Relaxed structures from a DFT study of Cl on O's site in amorphous In-Zn oxide (In:Zn = 1:2)

They can include metastable forms and reference structures, such as a clean host or a free molecule. Learned potentials proposed many of the starting structures, and made any amorphous part.

A periodic cell (In24O84Zn48), relaxed in r2SCAN:
156
Lattice="12.4378 0 0 0 12.4378 0 0 0 12.4378" pbc="T T T"
O 10.7 12.332 0.117
O 2.42 0.047 0.205
In 11.299 8.379 0.167
In 0.376 12.075 0.17
O 0.262 1.88 0.328
In 2.417 2.244 0.288
Zn 4.318 8.057 0.328
O 5.946 0.924 0.618
Zn 8.021 1.174 0.821
O 4.654 10.435 0.777
Zn 10.498 5.152 0.893
O 8.586 4.461 1.272
Zn 6.137 11.535 1.251
O 8.162 11.677 1.325
Zn 5.803 2.802 1.399
O 3.835 3.147 1.642
O 1.692 5.906 1.595
O 9.648 6.94 1.574
Zn 1.445 7.917 1.628
Zn 3.125 11.352 1.608
In 3.796 5.362 1.943
Zn 11.94 2.281 2.063
O 12.053 8.521 2.062
Zn 10.496 11.99 2.109
O 4.276 7.505 2.234
O 11.314 4.17 2.287
O 2.046 9.856 2.328
O 0.074 11.941 2.298
O 7.428 2.226 2.432
In 7.77 5.975 2.419
O 10.313 1.381 2.706
O 1.255 2.615 2.912
In 9.257 3.246 2.914
O 5.77 5.224 2.907
Zn 0.236 10.151 3.015
O 3.163 0.361 3.141
Zn 10.802 7.42 3.099
In 0.795 4.811 3.25
O 9.794 10.583 3.234
Zn 3.265 8.779 3.26
O 6.183 11.59 3.254
Zn 1.236 0.545 3.423
Zn 8.151 11.489 3.422
O 7.147 7.712 3.459
In 3.241 2.625 3.715
Zn 6.531 1.164 3.78
Zn 5.346 7.007 3.801
O 2.949 4.808 3.893
O 12.319 6.549 4.022
Zn 6.431 9.598 3.965
O 8.175 4.756 4.182
Zn 4.376 11.709 4.193
O 4.566 9.765 4.342
O 5.279 2.515 4.381
Zn 6.225 4.23 4.576
Zn 9.83 0.903 4.746
O 2.451 7.857 4.803
O 12.139 9.796 4.842
O 7.928 0.481 4.906
O 10.127 2.827 4.855
O 10.027 7.57 4.875
Zn 8.148 7.482 5.149
O 0.635 0.765 5.236
Zn 0.633 8.153 5.17
In 10.025 9.794 5.17
O 0.304 4.239 5.338
O 7.813 9.612 5.301
Zn 11.951 2.385 5.377
Zn 3.114 6.072 5.399
O 4.838 7.118 5.634
Zn 8.757 3.897 5.83
In 11.37 5.878 5.792
O 10.41 11.88 5.83
O 4.391 0.034 5.927
O 2.823 2.398 5.886
Zn 0 11.468 5.892
In 3.678 9.104 6.124
O 2.071 10.76 6.147
Zn 4.71 2.032 6.215
Zn 2.408 0.359 6.273
O 6.196 4.471 6.546
Zn 7.539 0.802 6.809
O 12.433 7.344 6.856
In 1.482 3.644 7.012
O 9.943 5 6.968
Zn 5.981 6.349 6.994
O 7.716 7.269 7.029
O 8.383 2.556 7.17
O 2.623 5.412 7.174
O 11.928 2.581 7.338
In 7.341 9.426 7.336
O 9.864 9.525 7.318
O 5.167 9.848 7.584
O 5.803 1.483 7.661
O 2.57 8.499 7.775
O 7.709 11.551 7.856
In 9.957 11.582 7.902
O 12.248 11.684 7.931
In 4.823 11.962 7.929
Zn 11.339 8.418 8.031
Zn 8.887 6.165 8.203
Zn 1.335 6.753 8.24
In 1.658 10.461 8.203
In 10.118 3.219 8.348
In 6.703 3.393 8.321
O 2.763 12.348 8.339
Zn 3.876 5.577 8.677
O 5.329 6.942 8.745
O 10.101 1.003 8.861
In 12.412 1.215 8.862
O 1.728 2.692 8.86
O 0.084 5.352 8.96
O 8.458 4.497 9.214
O 10.13 7.306 9.182
O 0.277 9.195 9.269
In 3.904 8.425 9.356
O 4.904 4.159 9.502
O 7.464 9.157 9.452
Zn 7.07 11.071 9.721
O 2.632 6.683 9.813
Zn 9.362 8.918 9.813
Zn 3.288 3.159 9.877
O 7.225 2.237 9.962
O 9.996 10.748 9.958
O 5.265 11.859 10.034
O 11.425 2.834 10.122
Zn 0.596 3.901 10.093
Zn 11.904 10.815 10.098
Zn 8.786 1.138 10.224
Zn 11.273 6.083 10.233
Zn 6.538 7.592 10.216
O 2.817 10.224 10.178
Zn 2.632 0.031 10.37
O 0.607 12.429 10.453
O 3.66 1.647 10.987
Zn 1.383 9.06 11.005
In 5.75 1.346 11.06
O 5.103 8.665 11.074
O 7.775 12.168 11.089
Zn 5.369 5.028 11.318
Zn 4.482 10.562 11.315
O 2.035 3.971 11.416
In 8.189 4.08 11.4
O 7.13 6.219 11.425
O 9.926 5.439 11.531
O 12.38 6.896 11.657
Zn 11.005 1.916 11.797
In 2.001 6.089 11.782
O 9.383 8.845 11.893
O 9.115 2.207 11.983
O 12.377 10.069 11.95
In 9.202 10.997 12.011
O 6.236 3.509 12.089
Zn 8.74 6.979 12.133
O 4.117 5.955 12.377
O 2.362 8.146 12.371
